Relaxed structures: Cd3PAs

In Cd3PAs, every Cd atom was replaced by Cu or Hg. Each began in the structure of Cd3PAs, and the atoms and the lattice relaxed within its symmetry.

Hg3PAs (P-6m2), held on the lattice of Cd3PAs, relaxed in PBEsol (VASP):
{"group": "P-6m2", "cell": {"a": 4.306, "c": 7.821}, "sites": [["As", "1e", "2/3", "1/3", 0], ["Hg", "1f", "2/3", "1/3", 0.5], ["Hg", "2g", 0, 0, 0.1786], ["P", "1b", 0, 0, 0.5]]}
